Relaxed surfaces of Ba2In5As5 (Pnma)

Miller indices refer to the conventional cell with roughly a = 17.5 Å, b = 4.3 Å, c = 18.0 Å. A slab's termination, or an adsorbate's site, needn't be the most stable one. Unless it was free, the lattice is the bulk crystal's, which may come from another functional.

A (102) slab (20 As, 8 Ba and 20 In atoms), relaxed in r2SCAN+rVV10 with the first 20 atoms held:
48
Lattice="4.2967 0 0 0 39.5007 0 0 0 24.5042" pbc="T T F"
In 1.074 8.115 10.5
In 1.074 38.006 10.566
As 1.074 22.168 11.15
In 1.074 10.791 11.207
As 1.074 32.172 11.184
In 1.074 1.197 11.332
In 3.223 20.669 11.802
As 1.074 5.858 11.994
In 3.223 30.753 11.978
As 1.074 35.836 12.132
As 3.223 11.87 12.372
As 3.223 2.347 12.511
In 1.074 16.953 12.526
In 1.074 27.037 12.703
In 3.223 7.008 13.173
As 3.223 15.534 13.321
In 3.223 36.915 13.297
As 3.223 25.538 13.354
In 3.223 9.7 13.938
In 3.223 0.09 14.004
In 3.223 0.668 8.545
In 3.223 10.379 8.501
As 1.074 2.228 8.686
As 1.074 11.945 8.66
As 3.223 7.821 8.832
As 3.223 37.623 8.923
As 1.074 16.819 9.757
Ba 3.223 4.559 9.943
As 1.074 26.968 9.894
Ba 3.223 14.255 10.166
Ba 3.223 34.379 10.227
Ba 3.223 24.395 10.337
In 3.223 18.274 10.354
In 3.223 28.376 10.534
In 1.074 19.33 13.97
In 1.074 29.431 14.15
Ba 1.074 23.31 14.168
Ba 1.074 13.326 14.277
Ba 1.074 33.451 14.338
Ba 1.074 3.646 14.561
As 3.223 20.738 14.61
As 3.223 30.887 14.747
As 1.074 10.083 15.581
As 1.074 0.384 15.672
As 3.223 5.977 15.819
As 3.223 35.76 15.844
In 1.074 7.537 15.96
In 1.074 37.327 16.003

A (102) slab (20 As, 8 Ba and 20 In atoms), relaxed in r2SCAN+rVV10 with the first 29 atoms held:
48
Lattice="4.2967 0 0 0 39.5007 0 0 0 24.5042" pbc="T T F"
In 3.223 0.668 7.295
In 3.223 10.379 7.251
As 1.074 2.228 7.436
As 1.074 11.945 7.41
As 3.223 7.821 7.582
As 3.223 37.623 7.673
As 1.074 16.819 8.507
As 1.074 26.968 8.644
Ba 3.223 4.559 8.693
Ba 3.223 14.255 8.916
Ba 3.223 34.379 8.977
In 3.223 18.274 9.104
Ba 3.223 24.395 9.087
In 1.074 8.115 9.25
In 3.223 28.376 9.284
In 1.074 38.006 9.316
As 1.074 22.168 9.9
As 1.074 32.172 9.934
In 1.074 10.791 9.957
In 1.074 1.197 10.082
In 3.223 20.669 10.552
As 1.074 5.858 10.744
In 3.223 30.753 10.728
As 1.074 35.836 10.882
As 3.223 11.87 11.122
As 3.223 2.347 11.261
In 1.074 16.953 11.276
In 1.074 27.037 11.453
In 3.223 7.008 11.923
As 3.223 15.535 12.038
In 3.223 37.008 12.078
As 3.223 25.582 12.163
In 1.074 19.335 12.718
In 3.223 9.717 12.763
In 3.223 0.194 12.933
Ba 1.074 23.325 12.923
In 1.074 29.441 12.897
Ba 1.074 13.334 13.018
Ba 1.074 33.469 13.09
Ba 1.074 3.668 13.303
As 3.223 20.744 13.357
As 3.223 30.9 13.494
As 1.074 10.093 14.395
As 1.074 0.44 14.587
As 3.223 5.979 14.578
As 3.223 35.793 14.615
In 1.074 7.537 14.727
In 1.074 37.353 14.795

A (102) slab with H2O added as an adsorbate (40 As, 16 Ba, 2 H, 40 In and 1 O atoms), relaxed in r2SCAN+rVV10 with the first 58 atoms held:
99
Lattice="8.5935 0 0 0 39.5007 0 0 0 24.5042" pbc="T T F"
In 3.223 0.668 7.295
In 7.519 0.668 7.295
In 3.223 10.379 7.251
In 7.519 10.379 7.251
As 1.074 2.228 7.436
As 5.371 2.228 7.436
As 1.074 11.945 7.41
As 5.371 11.945 7.41
As 3.223 7.821 7.582
As 7.519 7.821 7.582
As 3.223 37.623 7.673
As 7.519 37.623 7.673
As 1.074 16.819 8.507
As 5.371 16.819 8.507
As 1.074 26.968 8.644
As 5.371 26.968 8.644
Ba 3.223 4.559 8.693
Ba 7.519 4.559 8.693
Ba 3.223 14.255 8.916
Ba 7.519 14.255 8.916
Ba 3.223 34.379 8.977
Ba 7.519 34.379 8.977
In 3.223 18.274 9.104
In 7.519 18.274 9.104
Ba 3.223 24.395 9.087
Ba 7.519 24.395 9.087
In 1.074 8.115 9.25
In 5.371 8.115 9.25
In 3.223 28.376 9.284
In 7.519 28.376 9.284
In 1.074 38.006 9.316
In 5.371 38.006 9.316
As 1.074 22.168 9.9
As 5.371 22.168 9.9
As 1.074 32.172 9.934
As 5.371 32.172 9.934
In 1.074 10.791 9.957
In 5.371 10.791 9.957
In 1.074 1.197 10.082
In 5.371 1.197 10.082
In 3.223 20.669 10.552
In 7.519 20.669 10.552
As 1.074 5.858 10.744
As 5.371 5.858 10.744
In 3.223 30.753 10.728
In 7.519 30.753 10.728
As 1.074 35.836 10.882
As 5.371 35.836 10.882
As 3.223 11.87 11.122
As 7.519 11.87 11.122
As 3.223 2.347 11.261
As 7.519 2.347 11.261
In 1.074 16.953 11.276
In 5.371 16.953 11.276
In 1.074 27.037 11.453
In 5.371 27.037 11.453
In 3.223 7.008 11.923
In 7.519 7.008 11.923
As 3.227 15.541 12.045
As 7.514 15.54 12.043
In 3.223 37.001 12.077
In 7.519 37.001 12.077
As 3.222 25.578 12.162
As 7.519 25.578 12.162
In 1.072 19.342 12.719
In 5.371 19.337 12.716
In 3.225 9.712 12.761
In 7.517 9.712 12.76
In 3.222 0.186 12.924
In 7.519 0.186 12.924
Ba 1.074 23.328 12.921
Ba 5.37 23.328 12.921
In 1.074 29.441 12.898
In 5.371 29.441 12.898
Ba 5.371 13.336 13.012
Ba 1.074 13.251 13.099
Ba 1.074 33.471 13.093
Ba 5.371 33.471 13.094
Ba 1.074 3.67 13.297
Ba 5.371 3.667 13.296
As 3.222 20.746 13.356
As 7.518 20.748 13.356
As 3.223 30.901 13.49
As 7.519 30.901 13.49
H 0.301 15.901 14.294
H 1.834 15.904 14.296
As 1.074 10.058 14.4
As 5.371 10.084 14.393
As 1.074 0.423 14.572
As 5.371 0.423 14.572
As 3.227 5.96 14.566
As 7.514 5.96 14.566
As 3.222 35.781 14.607
As 7.519 35.781 14.607
In 1.074 7.506 14.72
In 5.371 7.527 14.723
O 1.068 15.485 14.732
In 1.074 37.339 14.797
In 5.371 37.338 14.797

A (102) slab with H2O added as an adsorbate (40 As, 16 Ba, 2 H, 40 In and 1 O atoms), relaxed in r2SCAN+rVV10 with the first 58 atoms held:
99
Lattice="8.5935 0 0 0 39.5007 0 0 0 24.5042" pbc="T T F"
In 3.223 0.668 7.295
In 7.519 0.668 7.295
In 3.223 10.379 7.251
In 7.519 10.379 7.251
As 1.074 2.228 7.436
As 5.371 2.228 7.436
As 1.074 11.945 7.41
As 5.371 11.945 7.41
As 3.223 7.821 7.582
As 7.519 7.821 7.582
As 3.223 37.623 7.673
As 7.519 37.623 7.673
As 1.074 16.819 8.507
As 5.371 16.819 8.507
As 1.074 26.968 8.644
As 5.371 26.968 8.644
Ba 3.223 4.559 8.693
Ba 7.519 4.559 8.693
Ba 3.223 14.255 8.916
Ba 7.519 14.255 8.916
Ba 3.223 34.379 8.977
Ba 7.519 34.379 8.977
In 3.223 18.274 9.104
In 7.519 18.274 9.104
Ba 3.223 24.395 9.087
Ba 7.519 24.395 9.087
In 1.074 8.115 9.25
In 5.371 8.115 9.25
In 3.223 28.376 9.284
In 7.519 28.376 9.284
In 1.074 38.006 9.316
In 5.371 38.006 9.316
As 1.074 22.168 9.9
As 5.371 22.168 9.9
As 1.074 32.172 9.934
As 5.371 32.172 9.934
In 1.074 10.791 9.957
In 5.371 10.791 9.957
In 1.074 1.197 10.082
In 5.371 1.197 10.082
In 3.223 20.669 10.552
In 7.519 20.669 10.552
As 1.074 5.858 10.744
As 5.371 5.858 10.744
In 3.223 30.753 10.728
In 7.519 30.753 10.728
As 1.074 35.836 10.882
As 5.371 35.836 10.882
As 3.223 11.87 11.122
As 7.519 11.87 11.122
As 3.223 2.347 11.261
As 7.519 2.347 11.261
In 1.074 16.953 11.276
In 5.371 16.953 11.276
In 1.074 27.037 11.453
In 5.371 27.037 11.453
In 3.223 7.008 11.923
In 7.519 7.008 11.923
As 7.52 15.534 12.039
As 3.223 15.557 12.025
In 3.223 37.001 12.078
In 7.519 37 12.078
As 3.222 25.581 12.163
As 7.519 25.581 12.163
In 3.222 9.703 12.735
In 1.072 19.34 12.714
In 5.369 19.34 12.714
In 7.519 9.72 12.752
In 3.223 0.185 12.924
In 7.52 0.185 12.924
Ba 1.073 23.326 12.918
Ba 5.37 23.326 12.918
In 1.077 29.442 12.897
In 5.373 29.442 12.897
Ba 1.12 13.371 13.038
Ba 5.329 13.372 13.036
Ba 1.076 33.468 13.092
Ba 5.373 33.468 13.092
Ba 1.073 3.661 13.294
Ba 5.372 3.661 13.294
As 3.221 20.751 13.358
As 7.517 20.75 13.357
As 3.225 30.903 13.49
As 7.522 30.903 13.49
As 1.079 10.053 14.398
As 5.365 10.054 14.399
As 1.075 0.424 14.573
As 5.371 0.423 14.573
As 3.223 5.945 14.564
As 7.519 5.95 14.566
As 3.223 35.781 14.608
As 7.52 35.781 14.608
In 1.077 7.5 14.718
In 5.368 7.5 14.719
In 1.075 37.339 14.796
In 5.371 37.338 14.796
H 3.228 11.811 15.021
O 3.223 12.791 14.985
H 3.227 13.065 15.909
